Relaxed structures from a DFT study of S on N's site at the extrinsic stacking fault on (0001) in GaN (P63mc)

They can include metastable forms and reference structures, such as a clean host or a free molecule. Learned potentials proposed many of the starting structures, and made any amorphous part.

A guest at one site (Ga132N131S, charge +1), relaxed in r2SCAN:
264
Lattice="9.551 -5.5143 0 0 11.0286 0 0 0 28.5262" pbc="T T T"
Ga 4.777 -2.757 -0.002
Ga 7.961 -2.758 -0.002
Ga 0.002 0 -0.001
Ga 3.185 0 -0.001
Ga 6.369 0 -0.002
Ga 1.593 2.756 -0.001
Ga 4.777 2.757 -0.002
Ga 7.961 2.757 -0.002
Ga 0.001 5.514 -0.002
Ga 3.185 5.514 -0.002
Ga 6.369 5.514 -0.002
Ga 1.593 8.271 -0.002
N 4.777 -2.757 1.947
N 7.961 -2.758 1.947
N 0.001 0 1.948
N 3.185 0 1.948
N 6.369 0 1.947
N 1.593 2.757 1.948
N 4.776 2.757 1.947
N 7.96 2.757 1.947
N 0.001 5.514 1.947
N 3.185 5.514 1.947
N 6.369 5.514 1.947
N 1.593 8.272 1.947
Ga 6.369 -3.676 2.582
Ga 1.593 -0.919 2.584
Ga 4.777 -0.919 2.583
Ga 7.961 -0.919 2.582
Ga 0.001 1.838 2.584
Ga 3.185 1.838 2.584
Ga 6.369 1.838 2.582
Ga 1.593 4.595 2.583
Ga 4.777 4.595 2.582
Ga 7.96 4.595 2.583
Ga 0.001 7.352 2.582
Ga 3.185 7.352 2.582
N 6.369 -3.677 4.533
N 1.593 -0.92 4.536
N 4.778 -0.92 4.536
N 7.961 -0.92 4.533
N 0.001 1.838 4.536
N 3.185 1.838 4.536
N 6.368 1.838 4.533
N 1.593 4.596 4.536
N 4.777 4.595 4.533
N 7.96 4.594 4.536
N 0.001 7.352 4.533
N 3.185 7.352 4.533
Ga 7.959 -2.757 5.167
Ga 0 -0.001 5.166
Ga 3.186 -0.001 5.166
Ga 6.37 0 5.166
Ga 1.593 2.758 5.166
Ga 4.778 2.758 5.167
Ga 7.96 2.755 5.166
Ga 0 5.515 5.166
Ga 3.186 5.515 5.166
Ga 6.367 5.515 5.166
Ga 1.593 8.269 5.167
Ga 4.777 8.269 5.166
N 7.958 -2.756 7.122
N 3.187 -0.002 7.123
N 6.372 0 7.12
N 9.549 0.003 7.12
N 1.593 2.76 7.123
N 4.779 2.758 7.122
N 7.959 2.753 7.12
N 3.188 5.517 7.12
N 6.364 5.515 7.12
N 9.55 5.512 7.123
N 1.593 8.268 7.122
N 4.778 8.267 7.12
Ga 9.549 -3.675 7.745
Ga 4.785 -0.924 7.741
Ga 3.188 1.839 7.745
Ga 1.593 4.604 7.741
Ga 7.952 4.59 7.741
Ga 1.593 10.106 7.745
Ga 7.962 -0.919 7.755
Ga 6.368 1.836 7.755
Ga 4.775 4.595 7.755
Ga 0 7.353 7.755
Ga 3.186 7.353 7.755
Ga 6.369 7.35 7.755
N 1.593 -0.92 9.705
N 4.795 -0.93 9.696
N 7.965 -0.92 9.715
N 0 1.839 9.705
N 3.186 1.839 9.705
N 6.365 1.835 9.715
N 1.593 4.616 9.696
N 4.772 4.594 9.715
N 7.942 4.585 9.696
N 6.371 7.349 9.715
N -0.001 7.357 9.715
N 3.186 7.357 9.715
Ga 4.781 -2.76 10.343
Ga 7.96 -2.757 10.343
Ga 3.209 -0.014 10.292
Ga 6.373 -0.003 10.343
Ga 1.593 2.786 10.292
Ga 4.776 2.757 10.343
Ga 7.955 2.754 10.343
Ga 0.001 5.52 10.343
Ga 3.185 5.52 10.343
Ga 6.363 5.512 10.343
Ga 9.527 5.5 10.292
Ga 1.593 8.272 10.343
N 4.778 -2.757 12.306
N 7.96 -2.757 12.309
N 3.214 -0.017 12.26
N 6.369 -0.002 12.306
N 1.592 2.792 12.26
N 4.776 2.757 12.309
N 7.957 2.757 12.306
N 0.002 5.517 12.306
N 3.183 5.517 12.306
N 6.366 5.512 12.306
N 9.522 5.497 12.26
N 1.592 8.272 12.309
Ga 1.592 0.919 12.637
Ga 6.366 -1.837 12.947
Ga 9.543 -1.831 12.94
Ga 4.786 0.923 12.94
Ga 7.959 0.919 12.939
Ga 3.193 3.683 12.94
Ga 6.369 3.677 12.947
Ga 9.55 3.665 12.94
Ga 1.592 6.432 12.947
Ga 4.776 6.433 12.939
Ga 7.949 6.438 12.94
Ga 3.185 9.18 12.94
N 6.358 -1.833 14.907
N 9.523 -1.793 14.908
S 1.592 0.919 14.901
N 4.829 0.921 14.908
N 7.959 0.919 14.897
N 9.526 3.629 14.908
N 3.212 3.721 14.908
N 6.377 3.681 14.907
N 1.592 6.423 14.907
N 4.776 6.433 14.897
N 7.906 6.435 14.908
N 3.209 9.143 14.908
Ga 4.776 -0.919 15.565
Ga 7.925 -0.888 15.561
Ga 9.541 1.792 15.561
Ga 6.412 1.852 15.561
Ga 1.592 4.595 15.565
Ga 4.81 4.627 15.561
Ga 7.96 4.595 15.565
Ga 3.194 7.306 15.561
Ga 6.323 7.366 15.561
Ga 9.309 -3.537 15.658
Ga 3.426 1.978 15.658
Ga 1.592 9.829 15.658
N 6.36 -3.67 17.512
N 4.772 -0.918 17.511
N 7.95 -0.916 17.512
N 6.376 1.844 17.512
N 1.592 4.591 17.511
N 4.785 4.598 17.512
N 7.963 4.596 17.511
N 0.002 7.342 17.512
N 3.182 7.342 17.512
N 9.523 -3.66 17.557
N 3.213 1.854 17.557
N 1.592 10.076 17.557
Ga 7.926 -2.738 18.206
Ga 3.191 -0.005 18.174
Ga 6.363 0.007 18.169
Ga 9.547 -0.009 18.169
Ga 1.592 2.765 18.174
Ga 4.81 2.776 18.206
Ga 7.969 2.756 18.169
Ga 3.189 5.506 18.169
Ga 6.372 5.522 18.169
Ga 9.544 5.509 18.174
Ga 1.592 8.231 18.206
Ga 4.767 8.271 18.169
N 7.951 -2.753 20.133
N 0.002 0 20.112
N 3.183 0 20.112
N 6.365 0.002 20.112
N 9.55 -0.004 20.112
N 1.592 2.755 20.112
N 4.785 2.761 20.133
N 7.963 2.757 20.112
N 3.186 5.51 20.112
N 6.37 5.517 20.112
N 1.592 8.261 20.133
N 4.772 8.271 20.112
Ga 4.775 -0.919 20.763
Ga 7.956 -0.914 20.77
Ga -0.001 1.838 20.764
Ga 3.185 1.838 20.764
Ga 6.375 1.837 20.77
Ga 9.548 1.831 20.77
Ga 1.592 4.594 20.763
Ga 4.779 4.601 20.771
Ga 7.96 4.595 20.763
Ga 3.188 7.346 20.77
Ga 6.361 7.352 20.77
Ga 1.592 10.107 20.764
N 1.593 -0.92 22.705
N 4.776 -0.92 22.705
N 7.959 -0.918 22.71
N 0.001 1.838 22.705
N 3.185 1.838 22.705
N 6.37 1.837 22.71
N 1.593 4.595 22.705
N 4.777 4.597 22.71
N 7.96 4.595 22.705
N 0 7.35 22.71
N 3.186 7.35 22.71
N 6.366 7.351 22.71
Ga 4.776 -2.757 23.355
Ga 7.96 -2.758 23.352
Ga 0.001 -0.001 23.352
Ga 3.184 0 23.352
Ga 6.367 -0.001 23.355
Ga 1.593 2.756 23.352
Ga 4.777 2.757 23.352
Ga 7.961 2.757 23.355
Ga 0.001 5.513 23.355
Ga 3.184 5.513 23.355
Ga 6.369 5.514 23.355
Ga 1.593 8.27 23.352
N 4.777 -2.757 25.298
N 7.961 -2.758 25.296
N 0.001 -0.001 25.295
N 3.185 -0.001 25.295
N 6.368 -0.001 25.298
N 1.593 2.756 25.295
N 4.777 2.756 25.296
N 7.961 2.757 25.298
N 0.002 5.513 25.298
N 3.185 5.513 25.298
N 6.369 5.514 25.298
N 1.593 8.271 25.296
Ga 6.369 -3.677 25.939
Ga 1.593 -0.92 25.938
Ga 4.776 -0.919 25.94
Ga 7.96 -0.92 25.939
Ga 0.001 1.837 25.938
Ga 3.185 1.837 25.938
Ga 6.369 1.838 25.939
Ga 1.593 4.594 25.94
Ga 4.777 4.594 25.939
Ga 7.961 4.595 25.94
Ga 0.002 7.352 25.939
Ga 3.185 7.352 25.939
N 6.369 -3.676 27.886
N 1.593 -0.919 27.885
N 4.776 -0.919 27.886
N 7.96 -0.92 27.886
N 0.002 1.838 27.885
N 3.185 1.838 27.885
N 6.369 1.838 27.886
N 1.593 4.594 27.886
N 4.777 4.595 27.886
N 7.961 4.595 27.886
N 0.001 7.352 27.886
N 3.185 7.352 27.886

A guest at one site (Ga132N131S, charge +1), relaxed in r2SCAN:
264
Lattice="9.551 -5.5143 0 0 11.0286 0 0 0 28.5262" pbc="T T T"
N 4.775 -2.757 1.941
N 7.959 -2.757 1.944
N 0 0 1.946
N 3.183 0 1.944
N 6.367 0 1.941
N 1.591 2.758 1.944
N 4.775 2.758 1.941
N 7.958 2.758 1.944
N 0 5.514 1.941
N 3.183 5.515 1.941
N 6.367 5.514 1.944
N 1.592 8.272 1.944
Ga 6.366 -3.675 2.573
Ga 1.592 -0.919 2.578
Ga 4.777 -0.92 2.574
Ga 7.959 -0.917 2.574
Ga 0 1.839 2.578
Ga 3.185 1.839 2.573
Ga 6.365 1.838 2.574
Ga 1.591 4.597 2.574
Ga 4.774 4.595 2.574
Ga 7.959 4.595 2.578
Ga 0 7.351 2.573
Ga 3.185 7.352 2.574
N 6.365 -3.674 4.527
N 1.593 -0.919 4.536
N 4.779 -0.92 4.529
N 7.959 -0.916 4.529
N 0 1.839 4.536
N 3.187 1.84 4.527
N 6.365 1.837 4.529
N 1.592 4.599 4.529
N 4.773 4.594 4.529
N 7.959 4.595 4.536
N 0 7.349 4.527
N 3.187 7.351 4.529
Ga 4.775 -2.756 5.163
Ga 7.953 -2.752 5.153
Ga 0 0 5.162
Ga 3.191 0.004 5.153
Ga 6.368 0 5.163
Ga 7.959 2.75 5.153
Ga 1.599 2.762 5.153
Ga 4.777 2.758 5.163
Ga 0 5.513 5.163
Ga 3.184 5.515 5.163
Ga 6.361 5.518 5.153
Ga 1.593 8.264 5.153
N 4.775 -2.756 7.122
N 7.948 -2.748 7.109
N 0.001 0 7.137
N 3.198 0.006 7.108
N 6.368 0 7.122
N 7.958 2.743 7.109
N 1.604 2.766 7.108
N 4.777 2.758 7.122
N 0.001 5.513 7.122
N 3.184 5.515 7.122
N 6.355 5.52 7.109
N 1.594 8.257 7.108
Ga 1.623 -0.936 7.704
Ga 0.001 1.874 7.704
Ga 7.929 4.578 7.704
Ga 6.366 -3.675 7.751
Ga 4.781 -0.92 7.754
Ga 7.959 -0.914 7.754
Ga 3.187 1.84 7.751
Ga 6.365 1.835 7.754
Ga 1.594 4.6 7.754
Ga 4.772 4.594 7.754
Ga 0.001 7.35 7.751
Ga 3.188 7.349 7.754
N 6.369 -3.676 9.715
N 1.626 -0.938 9.668
N 4.778 -0.92 9.714
N 7.96 -0.917 9.714
N 3.185 1.838 9.714
N 6.367 1.837 9.714
N 0.001 1.877 9.668
N 1.593 4.598 9.714
N 4.775 4.595 9.714
N 7.927 4.576 9.668
N 0.001 7.353 9.715
N 3.186 7.352 9.714
Ga 0.001 0 10.019
Ga 7.951 -2.75 10.345
Ga 3.195 0.005 10.345
Ga 6.368 0 10.344
Ga 7.959 2.747 10.345
Ga 1.602 2.764 10.345
Ga 3.185 5.515 10.344
Ga 6.358 5.519 10.345
Ga 1.594 8.261 10.345
Ga 4.774 -2.755 10.35
Ga 4.779 2.759 10.35
Ga 0.001 5.512 10.35
N 4.767 -2.752 12.311
N 7.932 -2.712 12.313
S 0.001 0 12.294
N 3.237 0.002 12.313
N 6.368 0 12.302
N 7.936 2.71 12.313
N 1.621 2.802 12.313
N 4.785 2.763 12.311
N 0.001 5.504 12.311
N 3.184 5.515 12.302
N 6.315 5.517 12.313
N 1.617 8.225 12.313
Ga 3.184 -1.838 12.968
Ga 6.333 -1.807 12.965
Ga 4.821 0.934 12.965
Ga 7.95 0.874 12.965
Ga 0.001 3.676 12.968
Ga 3.219 3.708 12.965
Ga 6.369 3.677 12.968
Ga 1.602 6.388 12.965
Ga 4.732 6.448 12.965
Ga 7.721 -4.457 13.062
Ga 1.831 1.057 13.062
Ga 0.001 8.915 13.062
N 3.18 -1.836 14.914
N 6.358 -1.835 14.917
N 4.784 0.926 14.917
N 7.962 0.909 14.917
N 0 3.672 14.914
N 3.194 3.68 14.917
N 6.372 3.678 14.914
N 1.59 6.423 14.917
N 4.768 6.44 14.917
N 7.931 -4.579 14.962
N 1.62 0.935 14.962
N 0 9.158 14.962
Ga 6.334 -3.657 15.609
Ga 1.599 -0.923 15.578
Ga 4.771 -0.912 15.571
Ga 7.956 -0.928 15.571
Ga 0 1.846 15.578
Ga 6.377 1.839 15.571
Ga 3.218 1.857 15.609
Ga 1.596 4.587 15.571
Ga 4.781 4.603 15.571
Ga 7.952 4.591 15.578
Ga 0 7.313 15.609
Ga 3.175 7.353 15.571
N 6.358 -3.671 17.538
N 1.591 -0.919 17.518
N 4.772 -0.917 17.515
N 7.958 -0.923 17.515
N 0 1.837 17.518
N 3.193 1.843 17.538
N 6.371 1.839 17.515
N 1.592 4.591 17.515
N 4.778 4.598 17.515
N 7.959 4.595 17.518
N 0 7.341 17.538
N 3.18 7.353 17.515
Ga 4.765 -2.752 18.178
Ga 7.958 -2.757 18.174
Ga 0 0 18.171
Ga 3.184 0 18.174
Ga 6.367 0 18.167
Ga 1.592 2.757 18.174
Ga 4.785 2.763 18.178
Ga 7.959 2.756 18.174
Ga 0 5.503 18.178
Ga 3.183 5.514 18.167
Ga 6.367 5.514 18.174
Ga 1.591 8.271 18.174
N 4.771 -2.756 20.117
N 7.958 -2.758 20.114
N -0.001 0 20.112
N 3.182 0 20.114
N 6.366 0 20.11
N 1.591 2.756 20.114
N 4.778 2.759 20.117
N 7.959 2.757 20.114
N -0.001 5.51 20.117
N 3.183 5.514 20.11
N 6.367 5.514 20.114
N 1.591 8.271 20.114
Ga 6.365 -3.676 20.759
Ga 1.591 -0.919 20.76
Ga 4.775 -0.918 20.761
Ga 7.957 -0.92 20.761
Ga -0.001 1.837 20.76
Ga 3.184 1.838 20.759
Ga 6.368 1.837 20.761
Ga 1.592 4.594 20.761
Ga 4.775 4.597 20.761
Ga 7.959 4.595 20.76
Ga -0.001 7.351 20.759
Ga 3.181 7.351 20.761
N 6.366 -3.676 22.703
N 9.55 -3.677 22.704
N 1.59 -0.919 22.704
N 4.774 -0.919 22.704
N 7.957 -0.92 22.704
N 3.183 1.838 22.703
N 6.367 1.837 22.704
N 9.55 1.837 22.703
N 1.591 4.595 22.704
N 4.774 4.596 22.704
N 7.958 4.595 22.704
N 3.182 7.352 22.704
Ga 9.55 -5.515 23.347
Ga 4.774 -2.757 23.346
Ga 7.958 -2.758 23.346
Ga 3.182 0 23.346
Ga 6.366 0 23.347
Ga 9.55 0 23.346
Ga 1.591 2.756 23.346
Ga 4.774 2.757 23.346
Ga 7.958 2.757 23.346
Ga 3.182 5.514 23.347
Ga 6.366 5.514 23.346
Ga 1.59 8.271 23.346
N 9.55 -5.515 25.294
N 4.774 -2.758 25.293
N 7.958 -2.758 25.293
N 3.182 0 25.293
N 6.366 0 25.293
N 9.55 0 25.293
N 1.59 2.756 25.293
N 4.774 2.757 25.293
N 7.958 2.757 25.293
N 3.182 5.514 25.293
N 6.366 5.514 25.293
N 1.59 8.271 25.293
Ga 6.366 -3.677 25.932
Ga 9.55 -3.677 25.933
Ga 1.59 -0.919 25.933
Ga 4.774 -0.919 25.932
Ga 7.958 -0.92 25.932
Ga 3.182 1.838 25.932
Ga 6.366 1.838 25.932
Ga 9.55 1.838 25.932
Ga 1.591 4.595 25.932
Ga 4.775 4.595 25.932
Ga 7.958 4.595 25.933
Ga 3.182 7.352 25.932
N 6.367 -3.676 27.882
N 1.591 -0.919 27.882
N 4.774 -0.919 27.881
N 7.958 -0.92 27.881
N -0.001 1.838 27.882
N 3.182 1.838 27.882
N 6.367 1.838 27.881
N 1.591 4.595 27.881
N 4.775 4.595 27.881
N 7.959 4.595 27.882
N -0.001 7.353 27.882
N 3.182 7.353 27.881
Ga 4.774 -2.757 28.515
Ga 7.959 -2.757 28.518
Ga -0.001 0 28.519
Ga 3.183 0 28.518
Ga 6.367 0 28.516
Ga 1.591 2.757 28.518
Ga 4.775 2.757 28.515
Ga 7.958 2.757 28.518
Ga -0.001 5.514 28.515
Ga 3.183 5.514 28.516
Ga 6.367 5.514 28.518
Ga 1.591 8.272 28.518

A guest at one site (Ga132N131S, charge +1), relaxed in r2SCAN:
264
Lattice="9.551 -5.5143 0 0 11.0286 0 0 0 28.5262" pbc="T T T"
Ga 4.776 -2.757 0.007
Ga 7.96 -2.758 0.007
Ga 0.001 0 0.005
Ga 3.184 0 0.005
Ga 6.367 0 0.005
Ga 1.593 2.756 0.005
Ga 4.776 2.756 0.005
Ga 7.959 2.756 0.007
Ga 0.001 5.513 0.007
Ga 3.184 5.513 0.005
Ga 6.367 5.513 0.007
Ga 1.592 8.271 0.007
N 4.776 -2.758 1.952
N 7.96 -2.758 1.952
N 0.001 -0.001 1.951
N 3.184 -0.001 1.951
N 6.368 -0.001 1.951
N 1.592 2.756 1.951
N 4.776 2.756 1.951
N 7.959 2.756 1.952
N 0.001 5.513 1.952
N 3.184 5.513 1.951
N 6.368 5.513 1.952
N 1.592 8.271 1.952
Ga 6.368 -3.677 2.59
Ga 1.592 -0.92 2.591
Ga 4.776 -0.92 2.591
Ga 7.96 -0.92 2.59
Ga 0.001 1.837 2.591
Ga 3.184 1.837 2.591
Ga 6.368 1.837 2.591
Ga 1.593 4.594 2.591
Ga 4.776 4.594 2.591
Ga 7.96 4.594 2.59
Ga 0.001 7.352 2.59
Ga 3.184 7.352 2.59
N 6.368 -3.677 4.539
N 1.592 -0.92 4.54
N 4.776 -0.92 4.54
N 7.96 -0.92 4.539
N 0.001 1.837 4.54
N 3.184 1.837 4.54
N 6.368 1.837 4.54
N 1.593 4.595 4.54
N 4.776 4.595 4.54
N 7.96 4.594 4.539
N 0.001 7.352 4.539
N 3.184 7.352 4.539
Ga 4.777 -2.758 5.174
Ga 7.959 -2.758 5.174
Ga 0 -0.001 5.175
Ga 3.184 -0.001 5.175
Ga 6.368 -0.001 5.175
Ga 1.592 2.756 5.175
Ga 4.776 2.756 5.175
Ga 7.96 2.756 5.174
Ga 0.001 5.514 5.174
Ga 3.184 5.514 5.175
Ga 6.368 5.514 5.174
Ga 1.592 8.27 5.174
N 4.777 -2.758 7.126
N 7.959 -2.759 7.126
N 3.184 -0.002 7.126
N 6.37 -0.002 7.127
N 1.592 2.756 7.126
N 4.777 2.756 7.126
N 7.961 2.755 7.126
N 0.001 5.514 7.126
N 3.184 5.515 7.127
N 6.368 5.514 7.126
N 1.591 8.27 7.126
N -0.001 11.027 7.127
Ga 6.368 -3.677 7.761
Ga 4.777 -0.921 7.757
Ga 7.963 -0.922 7.757
Ga 0 1.837 7.757
Ga 3.184 1.837 7.756
Ga 6.369 1.837 7.757
Ga 1.592 4.595 7.757
Ga 4.776 4.595 7.757
Ga 7.957 4.593 7.757
Ga 0.001 7.351 7.761
Ga 3.184 7.355 7.757
Ga 1.592 10.108 7.757
N 6.368 -3.677 9.718
N 4.779 -0.92 9.712
N 7.967 -0.924 9.711
N -0.001 1.836 9.712
N 3.185 1.838 9.712
N 6.37 1.836 9.712
N 1.594 4.597 9.712
N 4.775 4.597 9.712
N 7.953 4.591 9.711
N 0.001 7.352 9.718
N 3.185 7.361 9.711
N 1.59 10.109 9.712
Ga 4.777 -2.755 10.346
Ga 7.961 -2.759 10.346
Ga 3.184 -0.003 10.333
Ga 6.377 -0.005 10.33
Ga 1.591 2.758 10.333
Ga 4.778 2.758 10.333
Ga 7.959 2.755 10.346
Ga 0.003 5.514 10.346
Ga 3.184 5.524 10.33
Ga 6.366 5.514 10.346
Ga 9.543 5.509 10.33
Ga 1.592 8.273 10.346
N 4.778 -2.753 12.308
N 7.964 -2.761 12.308
N 3.184 -0.002 12.296
N 6.387 -0.012 12.287
N 1.592 2.757 12.296
N 4.777 2.757 12.296
N 7.956 2.753 12.308
N 0.006 5.512 12.308
N 3.184 5.536 12.287
N 6.363 5.512 12.308
N 9.533 5.503 12.287
N 1.591 8.276 12.308
Ga 3.184 -1.838 12.94
Ga 6.374 -1.842 12.939
Ga 1.567 0.904 12.886
Ga 4.802 0.904 12.886
Ga 7.965 0.915 12.939
Ga 0.001 3.675 12.94
Ga 3.184 3.705 12.886
Ga 6.368 3.675 12.94
Ga 9.546 3.673 12.939
Ga 1.593 6.439 12.939
Ga 4.776 6.439 12.939
Ga 7.955 6.43 12.939
N 3.184 -1.838 14.906
N 6.372 -1.839 14.902
N 1.562 0.901 14.852
N 4.807 0.901 14.852
N 7.961 0.915 14.902
N 0.001 3.675 14.906
N 3.184 3.711 14.852
N 6.367 3.675 14.906
N 9.548 3.676 14.902
N 1.594 6.435 14.902
N 4.774 6.435 14.902
N 7.958 6.43 14.902
Ga 3.184 1.837 15.222
Ga 6.368 -3.677 15.533
Ga 9.542 -3.674 15.535
Ga 4.778 -0.93 15.535
Ga 7.958 -0.919 15.545
Ga 6.378 1.841 15.535
Ga 1.585 4.602 15.535
Ga 4.784 4.602 15.535
Ga 7.961 4.595 15.545
Ga 0.001 7.352 15.533
Ga 3.184 7.35 15.545
Ga 1.59 10.098 15.535
N 6.368 -3.677 17.49
N 9.499 -3.677 17.502
N 4.803 -0.965 17.502
N 7.951 -0.915 17.506
S 3.184 1.838 17.483
N 6.421 1.838 17.502
N 1.566 4.64 17.502
N 4.803 4.641 17.502
N 7.968 4.6 17.506
N 3.184 7.342 17.506
N 0.001 7.352 17.49
N 1.566 10.063 17.502
Ga 7.915 -2.747 18.157
Ga 0.001 0 18.167
Ga 6.367 0 18.167
Ga 9.52 0.033 18.157
Ga 8.004 2.768 18.157
Ga 3.184 5.513 18.167
Ga 6.4 5.547 18.157
Ga 1.58 8.227 18.157
Ga 4.789 8.227 18.157
Ga 3.184 -0.279 18.25
Ga 1.351 2.896 18.25
Ga 5.018 2.896 18.25
N 7.955 -2.756 20.107
N 0.003 0.001 20.113
N 3.184 -0.033 20.147
N 6.365 0.001 20.113
N 9.548 0.003 20.107
N 1.565 2.773 20.147
N 4.804 2.773 20.147
N 7.965 2.758 20.107
N 3.184 5.51 20.113
N 6.372 5.517 20.107
N 1.591 8.265 20.107
N 4.777 8.265 20.107
Ga 3.184 1.838 20.741
Ga 6.368 -3.677 20.767
Ga 9.53 -3.685 20.786
Ga 4.794 -0.935 20.786
Ga 7.96 -0.92 20.762
Ga 6.39 1.829 20.786
Ga 1.589 4.618 20.786
Ga 4.78 4.618 20.786
Ga 7.959 4.594 20.762
Ga 0.001 7.352 20.767
Ga 3.184 7.352 20.762
Ga 1.574 10.094 20.786
N 6.368 -3.677 22.708
N 9.547 -3.679 22.718
N 4.781 -0.923 22.718
N 7.961 -0.92 22.705
N 3.184 1.838 22.686
N 6.373 1.835 22.718
N 1.592 4.601 22.718
N 4.776 4.601 22.718
N 7.959 4.594 22.705
N 0.001 7.352 22.708
N 3.184 7.353 22.705
N 1.588 10.106 22.718
Ga 7.957 -2.755 23.362
Ga 3.184 0.001 23.352
Ga 6.372 -0.003 23.365
Ga 9.548 0.001 23.362
Ga 1.593 2.756 23.352
Ga 4.775 2.756 23.352
Ga 7.963 2.759 23.362
Ga 3.184 5.519 23.365
Ga 6.371 5.515 23.362
Ga 9.547 5.511 23.365
Ga 1.593 8.267 23.362
Ga 4.776 8.267 23.362
N 7.959 -2.757 25.302
N 3.184 0.001 25.294
N 6.369 -0.001 25.303
N 1.594 2.756 25.294
N 4.775 2.756 25.294
N 7.961 2.758 25.302
N -0.001 5.514 25.302
N 3.184 5.515 25.303
N 6.369 5.514 25.302
N 1.593 8.269 25.302
N 4.776 8.269 25.302
N 0 11.027 25.303
Ga 6.368 -3.677 25.949
Ga 1.593 -0.919 25.945
Ga 4.775 -0.919 25.945
Ga 7.96 -0.92 25.95
Ga 0.001 1.838 25.945
Ga 3.184 1.837 25.944
Ga 6.367 1.838 25.945
Ga 1.592 4.594 25.945
Ga 4.776 4.594 25.945
Ga 7.96 4.595 25.95
Ga 0.001 7.352 25.949
Ga 3.184 7.352 25.95
N 6.368 -3.677 27.891
N 1.593 -0.92 27.888
N 4.776 -0.92 27.888
N 7.96 -0.92 27.892
N 0.001 1.838 27.888
N 3.184 1.837 27.888
N 6.368 1.838 27.888
N 1.592 4.594 27.888
N 4.776 4.594 27.888
N 7.96 4.595 27.892
N 0.001 7.352 27.891
N 3.184 7.352 27.892
